Relaxed structures from a DFT study of Co at the coincidence interface of Mo(110) with Ta-terminated WC-type TaN(0001)

They can include metastable forms and reference structures, such as a clean host or a free molecule. Learned potentials proposed many of the starting structures, and made any amorphous part.

A periodic cell (CoMo89N42Ta56, net moment 2.1 μB), relaxed in r2SCAN with the first 43 atoms held:
188
Lattice="0 7.7175 0 -13.6428 0 0 -0.8689 -1.413 24.5561" pbc="T T T"
Mo -1.758 2.197 0.004
N -2.921 0.584 20.647
N -0.978 2.755 20.648
N -3.889 3.339 20.65
N -1.952 5.534 20.647
N -7.773 -1.166 20.66
N -10.701 -0.664 20.681
N -13.643 -0.034 20.654
N -5.828 1.098 20.654
N -8.746 1.564 20.668
N -11.68 2.104 20.679
N -6.8 3.826 20.656
N -9.723 4.302 20.677
N -12.662 4.89 20.669
N -4.857 6.083 20.653
Ta -3.247 -0.994 22.13
Ta -6.16 -0.54 22.134
Ta -9.056 -0.163 22.14
Ta -11.999 0.39 22.127
Ta -1.297 1.133 22.113
Ta -4.219 1.757 22.135
Ta -7.124 2.152 22.134
Ta -10.029 2.562 22.143
Ta -12.984 3.204 22.12
Ta -2.275 3.939 22.121
Ta -5.192 4.478 22.135
Ta -8.088 4.849 22.136
Ta -11.01 5.319 22.138
Ta -13.963 6.031 22.116
Mo -5.319 0.777 24.472
Mo -13.533 0.854 24.507
Mo -8.064 0.914 24.455
Mo -10.793 0.975 24.521
Mo -3.522 3.332 24.538
Mo -14.448 3.413 24.513
Mo -6.231 3.389 24.458
Mo -11.696 3.512 24.545
Mo -8.98 3.528 24.464
Mo -4.416 5.9 24.501
Mo -12.614 6.034 24.532
Mo -7.147 6.01 24.453
Mo -1.721 5.962 24.546
Mo -9.89 6.125 24.488
Mo -8.102 1.009 2.149
Mo -5.385 0.98 2.142
Mo -6.291 3.564 2.137
Mo -7.195 6.148 2.142
Mo -13.564 0.984 2.22
Mo -10.836 1.012 2.188
Mo -2.66 0.965 2.184
Mo -3.572 3.539 2.172
Mo -0.828 3.545 2.206
Mo -11.748 3.579 2.206
Mo -9.008 3.585 2.164
Mo -12.658 6.14 2.22
Mo -4.479 6.118 2.154
Mo -1.743 6.111 2.194
Mo -9.92 6.16 2.174
Mo -12.654 2.279 4.417
Mo -9.918 2.283 4.41
Mo -7.201 2.278 4.394
Mo -4.484 2.268 4.394
Mo -1.755 2.272 4.412
Mo -5.391 4.844 4.391
Mo -2.665 4.839 4.406
Mo -13.57 4.85 4.418
Mo -10.826 4.854 4.413
Mo -8.107 4.856 4.397
Mo -11.738 7.424 4.415
Mo -9.011 7.429 4.403
Mo -6.298 7.42 4.389
Mo -3.575 7.411 4.399
Mo -0.84 7.421 4.415
Mo -13.573 0.994 6.644
Mo -5.39 0.98 6.642
Mo -2.668 0.986 6.629
Mo -11.74 3.567 6.645
Mo -3.578 3.554 6.635
Mo -0.843 3.561 6.64
Mo -12.65 6.136 6.638
Mo -4.48 6.123 6.642
Mo -1.755 6.134 6.629
Mo -10.832 1 6.65
Mo -8.105 0.99 6.655
Mo -9.013 3.568 6.654
Mo -6.296 3.557 6.651
Mo -9.922 6.144 6.654
Mo -7.192 6.128 6.662
Mo -0.844 -0.3 8.824
Mo -13.576 4.859 8.836
Mo -11.745 -0.27 8.87
Mo -9.01 -0.283 8.899
Mo -6.29 -0.322 8.896
Mo -3.566 -0.328 8.863
Mo -4.487 2.237 8.858
Mo -12.665 2.3 8.856
Mo -9.916 2.295 8.89
Mo -7.195 2.266 8.903
Mo -1.779 2.275 8.861
Mo -5.363 4.799 8.899
Mo -2.655 4.82 8.871
Mo -10.826 4.87 8.88
Mo -8.101 4.852 8.905
Mo -2.675 0.933 11.042
Mo -12.655 6.193 11.045
Mo -5.343 0.9 11.105
Mo -13.576 0.998 11.069
Mo -8.093 1.005 11.134
Mo -10.841 1.107 11.09
Co -3.584 3.437 11.086
Mo -6.256 3.482 11.118
Mo -0.853 3.54 11.09
Mo -9.013 3.626 11.131
Mo -11.739 3.665 11.058
Mo -4.459 5.996 11.078
Mo -7.17 6.104 11.13
Mo -1.767 6.08 11.068
Mo -9.926 6.235 11.119
Ta -4.216 1.768 13.444
Ta -10.026 2.585 13.448
Ta -2.287 3.914 13.427
Ta -5.197 4.511 13.44
Ta -11.005 5.318 13.447
Ta -6.167 -0.5 13.457
Ta -9.057 -0.128 13.454
Ta -11.989 0.365 13.454
Ta -1.292 1.096 13.474
Ta -7.126 2.195 13.452
Ta -12.98 3.166 13.464
Ta -8.09 4.888 13.457
Ta -13.968 5.979 13.471
Ta -3.254 6.723 13.462
N -10.698 -0.662 14.912
N -13.636 -0.057 14.924
N -2.925 0.583 14.941
N -5.827 1.116 14.933
N -8.745 1.58 14.929
N -11.677 2.096 14.906
N -0.979 2.74 14.926
N -3.895 3.344 14.932
N -6.8 3.843 14.933
N -9.72 4.313 14.919
N -12.657 4.87 14.912
N -1.957 5.521 14.927
N -4.861 6.093 14.935
N -7.772 6.57 14.936
Ta -9.083 -0.064 16.35
Ta -12.008 0.478 16.345
Ta -1.292 1.081 16.349
Ta -4.215 1.659 16.348
Ta -7.135 2.175 16.35
Ta -10.058 2.681 16.347
Ta -12.983 3.248 16.346
Ta -2.267 3.851 16.341
Ta -5.188 4.408 16.346
Ta -11.033 5.434 16.346
Ta -13.959 6.022 16.347
Ta -6.162 -0.565 16.351
Ta -8.108 4.913 16.351
Ta -3.242 6.616 16.35
N -10.707 -0.623 17.794
N -13.632 -0.041 17.791
N -2.915 0.55 17.791
N -5.834 1.086 17.794
N -8.757 1.594 17.796
N -11.682 2.139 17.793
N -0.966 2.733 17.789
N -3.888 3.308 17.79
N -6.807 3.827 17.795
N -9.732 4.341 17.795
N -12.657 4.906 17.791
N -1.94 5.501 17.789
N -4.861 6.057 17.793
N -7.782 6.568 17.797
Ta -3.241 -1.1 19.234
Ta -6.161 -0.572 19.238
Ta -9.084 -0.07 19.243
Ta -12.008 0.483 19.239
Ta -1.292 1.086 19.232
Ta -4.215 1.656 19.235
Ta -7.135 2.167 19.239
Ta -10.059 2.678 19.244
Ta -12.983 3.255 19.237
Ta -2.267 3.855 19.231
Ta -5.188 4.403 19.236
Ta -8.109 4.905 19.241
Ta -11.034 5.435 19.242
Ta -13.959 6.029 19.234

A periodic cell (CoMo89N42Ta56, net moment 2.1 μB), relaxed in r2SCAN with the first 43 atoms held:
188
Lattice="0 7.7175 0 -13.6428 0 0 -0.8689 -1.413 24.5561" pbc="T T T"
Mo -1.758 2.197 0.004
N -2.921 0.584 20.647
N -0.978 2.755 20.648
N -3.889 3.339 20.65
N -1.952 5.534 20.647
N -7.773 -1.166 20.66
N -10.701 -0.664 20.681
N -13.643 -0.034 20.654
N -5.828 1.098 20.654
N -8.746 1.564 20.668
N -11.68 2.104 20.679
N -6.8 3.826 20.656
N -9.723 4.302 20.677
N -12.662 4.89 20.669
N -4.857 6.083 20.653
Ta -3.247 -0.994 22.13
Ta -6.16 -0.54 22.134
Ta -9.056 -0.163 22.14
Ta -11.999 0.39 22.127
Ta -1.297 1.133 22.113
Ta -4.219 1.757 22.135
Ta -7.124 2.152 22.134
Ta -10.029 2.562 22.143
Ta -12.984 3.204 22.12
Ta -2.275 3.939 22.121
Ta -5.192 4.478 22.135
Ta -8.088 4.849 22.136
Ta -11.01 5.319 22.138
Ta -13.963 6.031 22.116
Mo -5.319 0.777 24.472
Mo -13.533 0.854 24.507
Mo -8.064 0.914 24.455
Mo -10.793 0.975 24.521
Mo -3.522 3.332 24.538
Mo -14.448 3.413 24.513
Mo -6.231 3.389 24.458
Mo -11.696 3.512 24.545
Mo -8.98 3.528 24.464
Mo -4.416 5.9 24.501
Mo -12.614 6.034 24.532
Mo -7.147 6.01 24.453
Mo -1.721 5.962 24.546
Mo -9.89 6.125 24.488
Mo -5.383 0.971 2.143
Mo -6.288 3.555 2.139
Mo -7.193 6.138 2.14
Mo -13.561 0.973 2.22
Mo -10.833 1.002 2.188
Mo -8.098 0.999 2.152
Mo -2.658 0.954 2.184
Mo -3.569 3.53 2.17
Mo -0.827 3.534 2.208
Mo -11.746 3.568 2.204
Mo -9.005 3.576 2.163
Mo -12.656 6.13 2.22
Mo -9.918 6.149 2.175
Mo -4.478 6.108 2.156
Mo -1.741 6.101 2.193
Mo -4.478 2.248 4.394
Mo -12.648 2.259 4.417
Mo -9.914 2.266 4.409
Mo -7.197 2.262 4.393
Mo -1.75 2.252 4.414
Mo -13.563 4.83 4.415
Mo -10.823 4.836 4.413
Mo -8.1 4.836 4.397
Mo -5.386 4.824 4.391
Mo -2.66 4.82 4.407
Mo -11.734 7.406 4.415
Mo -9.006 7.411 4.405
Mo -6.291 7.401 4.393
Mo -3.569 7.391 4.4
Mo -0.838 7.401 4.417
Mo -13.563 0.96 6.641
Mo -10.823 0.97 6.648
Mo -5.382 0.953 6.649
Mo -2.661 0.953 6.636
Mo -11.732 3.538 6.642
Mo -3.564 3.521 6.642
Mo -0.833 3.533 6.63
Mo -12.651 6.112 6.645
Mo -4.474 6.093 6.639
Mo -1.748 6.102 6.631
Mo -8.099 0.964 6.654
Mo -9.006 3.541 6.654
Mo -6.279 3.523 6.661
Mo -9.916 6.117 6.652
Mo -7.191 6.103 6.656
Mo -12.654 2.259 8.848
Mo -13.568 4.815 8.827
Mo -6.279 -0.352 8.897
Mo -3.567 -0.378 8.854
Mo -11.739 -0.306 8.865
Mo -8.999 -0.317 8.898
Mo -0.859 -0.328 8.854
Mo -7.184 2.234 8.904
Mo -4.444 2.181 8.893
Mo -1.735 2.211 8.867
Mo -9.907 2.26 8.888
Mo -10.819 4.838 8.877
Mo -8.094 4.819 8.903
Mo -5.371 4.777 8.891
Mo -2.642 4.777 8.857
Mo -11.734 3.611 11.049
Mo -12.646 6.129 11.048
Mo -5.334 0.837 11.106
Co -2.663 0.818 11.073
Mo -13.566 0.933 11.081
Mo -8.086 0.979 11.135
Mo -10.824 1.066 11.079
Mo -3.541 3.37 11.065
Mo -6.245 3.454 11.125
Mo -0.842 3.471 11.086
Mo -9.002 3.596 11.13
Mo -4.43 5.982 11.086
Mo -1.748 6.042 11.056
Mo -7.168 6.072 11.134
Mo -9.922 6.203 11.11
Ta -1.328 1.151 13.425
Ta -4.234 1.791 13.436
Ta -10.038 2.586 13.447
Ta -11.016 5.33 13.447
Ta -3.258 6.744 13.45
Ta -6.169 -0.509 13.452
Ta -9.063 -0.13 13.451
Ta -12.006 0.393 13.457
Ta -7.131 2.184 13.458
Ta -12.996 3.193 13.47
Ta -2.288 3.969 13.472
Ta -5.207 4.508 13.457
Ta -8.098 4.883 13.456
Ta -13.972 6.037 13.466
N -10.708 -0.651 14.908
N -13.653 -0.023 14.918
N -2.932 0.601 14.933
N -5.835 1.118 14.933
N -8.752 1.583 14.925
N -11.686 2.112 14.908
N -0.989 2.765 14.926
N -3.898 3.357 14.937
N -6.807 3.846 14.938
N -9.73 4.319 14.917
N -12.666 4.895 14.913
N -1.958 5.551 14.944
N -4.864 6.103 14.935
N -7.779 6.571 14.933
Ta -9.09 -0.059 16.348
Ta -12.014 0.492 16.345
Ta -1.298 1.097 16.339
Ta -4.22 1.668 16.345
Ta -10.064 2.689 16.347
Ta -12.989 3.264 16.346
Ta -11.04 5.444 16.344
Ta -13.964 6.041 16.346
Ta -3.247 6.631 16.349
Ta -6.167 -0.559 16.35
Ta -7.14 2.179 16.351
Ta -2.273 3.866 16.352
Ta -5.194 4.416 16.352
Ta -8.115 4.917 16.351
N -10.712 -0.616 17.793
N -13.638 -0.029 17.788
N -2.918 0.559 17.789
N -5.837 1.09 17.794
N -8.761 1.598 17.795
N -11.686 2.147 17.793
N -0.969 2.741 17.789
N -3.892 3.313 17.793
N -6.812 3.831 17.796
N -9.737 4.346 17.795
N -12.662 4.916 17.791
N -1.943 5.513 17.791
N -4.864 6.064 17.793
N -7.787 6.572 17.796
Ta -3.243 -1.096 19.234
Ta -6.163 -0.569 19.238
Ta -9.086 -0.068 19.242
Ta -12.011 0.487 19.238
Ta -1.294 1.09 19.23
Ta -4.217 1.659 19.235
Ta -7.137 2.169 19.239
Ta -10.061 2.681 19.243
Ta -12.985 3.26 19.236
Ta -2.269 3.859 19.233
Ta -5.19 4.407 19.238
Ta -8.112 4.908 19.241
Ta -11.036 5.439 19.242
Ta -13.961 6.035 19.234

A periodic cell (CoMo89N42Ta56, net moment 2.1 μB), relaxed in r2SCAN with the first 43 atoms held:
188
Lattice="0 7.7175 0 -13.6428 0 0 -0.8689 -1.413 24.5561" pbc="T T T"
Mo -1.758 2.197 0.004
N -2.921 0.584 20.647
N -0.978 2.755 20.648
N -3.889 3.339 20.65
N -1.952 5.534 20.647
N -7.773 -1.166 20.66
N -10.701 -0.664 20.681
N -13.643 -0.034 20.654
N -5.828 1.098 20.654
N -8.746 1.564 20.668
N -11.68 2.104 20.679
N -6.8 3.826 20.656
N -9.723 4.302 20.677
N -12.662 4.89 20.669
N -4.857 6.083 20.653
Ta -3.247 -0.994 22.13
Ta -6.16 -0.54 22.134
Ta -9.056 -0.163 22.14
Ta -11.999 0.39 22.127
Ta -1.297 1.133 22.113
Ta -4.219 1.757 22.135
Ta -7.124 2.152 22.134
Ta -10.029 2.562 22.143
Ta -12.984 3.204 22.12
Ta -2.275 3.939 22.121
Ta -5.192 4.478 22.135
Ta -8.088 4.849 22.136
Ta -11.01 5.319 22.138
Ta -13.963 6.031 22.116
Mo -5.319 0.777 24.472
Mo -13.533 0.854 24.507
Mo -8.064 0.914 24.455
Mo -10.793 0.975 24.521
Mo -3.522 3.332 24.538
Mo -14.448 3.413 24.513
Mo -6.231 3.389 24.458
Mo -11.696 3.512 24.545
Mo -8.98 3.528 24.464
Mo -4.416 5.9 24.501
Mo -12.614 6.034 24.532
Mo -7.147 6.01 24.453
Mo -1.721 5.962 24.546
Mo -9.89 6.125 24.488
Mo -5.387 0.988 2.14
Mo -6.293 3.571 2.135
Mo -7.199 6.155 2.14
Mo -13.564 0.991 2.219
Mo -10.837 1.022 2.188
Mo -8.103 1.018 2.151
Mo -2.661 0.972 2.183
Mo -3.574 3.548 2.171
Mo -11.751 3.586 2.206
Mo -9.011 3.593 2.161
Mo -0.831 3.553 2.207
Mo -12.66 6.149 2.221
Mo -4.483 6.125 2.155
Mo -1.743 6.119 2.192
Mo -9.922 6.167 2.175
Mo -12.657 2.293 4.416
Mo -9.922 2.297 4.409
Mo -7.208 2.293 4.389
Mo -4.488 2.284 4.392
Mo -1.756 2.287 4.411
Mo -13.575 4.866 4.418
Mo -10.83 4.867 4.415
Mo -8.111 4.869 4.396
Mo -5.396 4.86 4.39
Mo -2.669 4.854 4.403
Mo -11.741 7.439 4.415
Mo -9.017 7.445 4.402
Mo -6.303 7.435 4.389
Mo -3.579 7.425 4.397
Mo -0.846 7.437 4.418
Mo -13.569 1.011 6.636
Mo -5.395 1.003 6.644
Mo -2.674 1.011 6.626
Mo -11.747 3.592 6.646
Mo -6.304 3.578 6.644
Mo -3.583 3.579 6.628
Mo -0.852 3.587 6.643
Mo -4.492 6.148 6.635
Mo -12.656 6.158 6.64
Mo -1.765 6.155 6.637
Mo -10.837 1.021 6.651
Mo -8.106 1.009 6.661
Mo -9.019 3.588 6.655
Mo -9.928 6.165 6.654
Mo -7.209 6.156 6.651
Mo -0.851 -0.269 8.826
Mo -1.76 2.293 8.829
Mo -13.587 4.893 8.844
Mo -9.015 -0.256 8.901
Mo -6.281 -0.306 8.905
Mo -3.576 -0.294 8.87
Mo -11.75 -0.247 8.872
Mo -12.67 2.327 8.859
Mo -9.925 2.321 8.893
Mo -7.207 2.291 8.901
Mo -4.488 2.277 8.866
Mo -5.404 4.847 8.862
Mo -10.833 4.897 8.881
Mo -8.11 4.878 8.905
Mo -2.698 4.871 8.87
Mo -2.696 0.946 11.043
Mo -3.593 3.528 11.042
Mo -12.656 6.237 11.045
Mo -5.376 0.905 11.093
Mo -13.582 1.038 11.063
Mo -8.093 1.032 11.133
Mo -10.845 1.137 11.099
Mo -6.257 3.537 11.12
Mo -9.018 3.648 11.132
Mo -0.862 3.58 11.087
Mo -11.754 3.701 11.065
Mo -7.179 6.125 11.126
Co -4.502 6.052 11.102
Mo -1.783 6.141 11.082
Mo -9.937 6.262 11.121
Ta -6.159 -0.495 13.445
Ta -5.175 4.5 13.441
Ta -10.994 5.312 13.447
Ta -3.248 6.674 13.426
Ta -9.05 -0.123 13.455
Ta -11.979 0.353 13.452
Ta -1.297 1.059 13.473
Ta -4.218 1.753 13.453
Ta -7.126 2.203 13.457
Ta -10.019 2.586 13.451
Ta -12.967 3.141 13.464
Ta -2.255 3.873 13.483
Ta -8.084 4.898 13.451
Ta -13.953 5.958 13.468
N -10.69 -0.666 14.913
N -13.63 -0.075 14.92
N -2.925 0.558 14.928
N -5.825 1.109 14.934
N -8.739 1.58 14.932
N -11.669 2.086 14.909
N -0.965 2.715 14.936
N -3.889 3.33 14.94
N -6.792 3.844 14.931
N -9.713 4.311 14.922
N -12.649 4.856 14.91
N -1.947 5.506 14.932
N -4.859 6.085 14.931
N -7.767 6.569 14.932
Ta -6.157 -0.57 16.347
Ta -12.003 0.47 16.346
Ta -1.287 1.066 16.349
Ta -4.211 1.647 16.349
Ta -10.052 2.677 16.348
Ta -12.977 3.237 16.348
Ta -5.183 4.402 16.347
Ta -8.103 4.91 16.349
Ta -11.028 5.428 16.345
Ta -13.953 6.011 16.348
Ta -3.237 6.606 16.342
Ta -9.078 -0.067 16.35
Ta -7.13 2.171 16.351
Ta -2.262 3.84 16.354
N -10.703 -0.627 17.794
N -13.629 -0.048 17.79
N -2.912 0.54 17.789
N -5.831 1.081 17.794
N -8.753 1.591 17.797
N -11.678 2.133 17.793
N -0.961 2.724 17.792
N -3.886 3.301 17.792
N -6.804 3.825 17.795
N -9.729 4.337 17.796
N -12.653 4.9 17.791
N -1.937 5.496 17.79
N -4.858 6.053 17.791
N -7.779 6.565 17.796
Ta -3.24 -1.104 19.233
Ta -6.159 -0.574 19.237
Ta -9.082 -0.072 19.243
Ta -12.006 0.48 19.239
Ta -1.29 1.081 19.232
Ta -4.213 1.652 19.235
Ta -7.133 2.165 19.239
Ta -10.057 2.676 19.244
Ta -12.981 3.251 19.238
Ta -2.265 3.851 19.233
Ta -5.186 4.401 19.236
Ta -8.107 4.904 19.24
Ta -11.032 5.432 19.243
Ta -13.957 6.026 19.234

A periodic cell (CoMo89N42Ta56, net moment 2.2 μB), relaxed in r2SCAN with the first 43 atoms held:
188
Lattice="0 7.7175 0 -13.6428 0 0 -0.8689 -1.413 24.5561" pbc="T T T"
Mo -1.758 2.197 0.004
N -2.921 0.584 20.647
N -0.978 2.755 20.648
N -3.889 3.339 20.65
N -1.952 5.534 20.647
N -7.773 -1.166 20.66
N -10.701 -0.664 20.681
N -13.643 -0.034 20.654
N -5.828 1.098 20.654
N -8.746 1.564 20.668
N -11.68 2.104 20.679
N -6.8 3.826 20.656
N -9.723 4.302 20.677
N -12.662 4.89 20.669
N -4.857 6.083 20.653
Ta -3.247 -0.994 22.13
Ta -6.16 -0.54 22.134
Ta -9.056 -0.163 22.14
Ta -11.999 0.39 22.127
Ta -1.297 1.133 22.113
Ta -4.219 1.757 22.135
Ta -7.124 2.152 22.134
Ta -10.029 2.562 22.143
Ta -12.984 3.204 22.12
Ta -2.275 3.939 22.121
Ta -5.192 4.478 22.135
Ta -8.088 4.849 22.136
Ta -11.01 5.319 22.138
Ta -13.963 6.031 22.116
Mo -5.319 0.777 24.472
Mo -13.533 0.854 24.507
Mo -8.064 0.914 24.455
Mo -10.793 0.975 24.521
Mo -3.522 3.332 24.538
Mo -14.448 3.413 24.513
Mo -6.231 3.389 24.458
Mo -11.696 3.512 24.545
Mo -8.98 3.528 24.464
Mo -4.416 5.9 24.501
Mo -12.614 6.034 24.532
Mo -7.147 6.01 24.453
Mo -1.721 5.962 24.546
Mo -9.89 6.125 24.488
Mo -5.387 0.99 2.142
Mo -6.293 3.572 2.136
Mo -7.199 6.157 2.141
Mo -13.561 0.993 2.221
Mo -10.836 1.023 2.188
Mo -8.104 1.018 2.15
Mo -2.658 0.973 2.183
Mo -3.572 3.549 2.17
Mo -11.75 3.59 2.205
Mo -9.011 3.595 2.164
Mo -0.827 3.554 2.207
Mo -4.481 6.127 2.156
Mo -1.741 6.119 2.192
Mo -12.657 6.15 2.221
Mo -9.922 6.169 2.175
Mo -12.652 2.295 4.419
Mo -9.922 2.306 4.41
Mo -7.208 2.3 4.392
Mo -4.484 2.283 4.389
Mo -1.754 2.288 4.409
Mo -13.567 4.867 4.419
Mo -10.828 4.874 4.416
Mo -8.11 4.875 4.396
Mo -5.394 4.862 4.388
Mo -2.663 4.854 4.404
Mo -11.738 7.443 4.419
Mo -6.302 7.44 4.39
Mo -3.573 7.426 4.395
Mo -0.84 7.438 4.416
Mo -9.016 7.451 4.406
Mo -13.562 1.018 6.635
Mo -5.393 1.005 6.638
Mo -2.658 1.008 6.636
Mo -6.303 3.581 6.645
Mo -3.577 3.584 6.625
Mo -0.832 3.585 6.631
Mo -12.649 6.166 6.645
Mo -7.209 6.158 6.65
Mo -4.486 6.152 6.629
Mo -1.746 6.159 6.636
Mo -10.834 1.026 6.654
Mo -8.117 1.019 6.657
Mo -11.745 3.598 6.656
Mo -9.031 3.598 6.668
Mo -9.927 6.168 6.659
Mo -3.563 -0.296 8.848
Mo -1.744 2.301 8.819
Mo -2.654 4.858 8.832
Mo -6.303 -0.284 8.881
Mo -0.809 -0.275 8.856
Mo -11.739 -0.221 8.865
Mo -9.023 -0.249 8.906
Mo -12.662 2.337 8.868
Mo -9.93 2.34 8.909
Mo -7.208 2.298 8.897
Mo -4.484 2.275 8.854
Mo -13.574 4.904 8.868
Mo -10.86 4.934 8.912
Mo -8.117 4.884 8.907
Mo -5.394 4.854 8.866
Mo -2.667 0.979 11.038
Mo -3.576 3.507 11.026
Mo -5.372 0.909 11.089
Mo -8.109 1.023 11.136
Mo -13.575 1.059 11.064
Mo -10.869 1.126 11.102
Mo -6.28 3.507 11.118
Mo -9.037 3.645 11.134
Mo -0.84 3.62 11.078
Mo -11.774 3.752 11.094
Mo -7.19 6.118 11.129
Mo -4.478 6.056 11.054
Mo -1.759 6.159 11.084
Co -12.65 6.288 11.06
Mo -9.955 6.27 11.122
Ta -11.989 0.333 13.443
Ta -10.03 2.57 13.45
Ta -11.006 5.307 13.433
Ta -13.921 5.939 13.422
Ta -6.164 -0.498 13.455
Ta -9.06 -0.134 13.451
Ta -1.289 1.054 13.473
Ta -4.219 1.755 13.457
Ta -7.132 2.198 13.457
Ta -12.973 3.124 13.469
Ta -2.264 3.888 13.475
Ta -5.19 4.503 13.453
Ta -8.099 4.886 13.455
Ta -3.242 6.692 13.462
N -10.691 -0.669 14.914
N -13.633 -0.08 14.91
N -2.922 0.565 14.94
N -5.826 1.108 14.938
N -8.744 1.574 14.931
N -11.669 2.079 14.91
N -0.972 2.718 14.934
N -3.889 3.333 14.939
N -6.799 3.84 14.937
N -9.721 4.307 14.921
N -12.65 4.844 14.906
N -1.938 5.509 14.93
N -4.856 6.084 14.938
N -7.77 6.565 14.935
Ta -9.081 -0.071 16.349
Ta -12.004 0.465 16.341
Ta -1.287 1.066 16.349
Ta -10.055 2.674 16.347
Ta -12.979 3.234 16.347
Ta -11.03 5.425 16.342
Ta -13.953 6.008 16.336
Ta -6.159 -0.571 16.352
Ta -4.212 1.649 16.352
Ta -7.133 2.17 16.352
Ta -2.262 3.841 16.351
Ta -5.186 4.401 16.352
Ta -8.107 4.908 16.351
Ta -3.236 6.606 16.35
N -10.705 -0.629 17.793
N -13.63 -0.051 17.787
N -2.911 0.541 17.792
N -5.833 1.081 17.796
N -8.755 1.589 17.797
N -11.679 2.131 17.793
N -0.962 2.723 17.791
N -3.886 3.301 17.794
N -6.806 3.823 17.796
N -9.731 4.336 17.795
N -12.655 4.898 17.788
N -1.935 5.494 17.79
N -4.859 6.053 17.795
N -7.781 6.564 17.797
Ta -3.239 -1.104 19.235
Ta -6.16 -0.574 19.238
Ta -9.083 -0.073 19.242
Ta -12.007 0.479 19.238
Ta -1.29 1.081 19.232
Ta -4.214 1.652 19.237
Ta -7.134 2.165 19.24
Ta -10.058 2.675 19.244
Ta -12.981 3.251 19.237
Ta -2.265 3.851 19.233
Ta -5.187 4.401 19.238
Ta -8.109 4.903 19.241
Ta -11.033 5.432 19.241
Ta -13.957 6.025 19.232
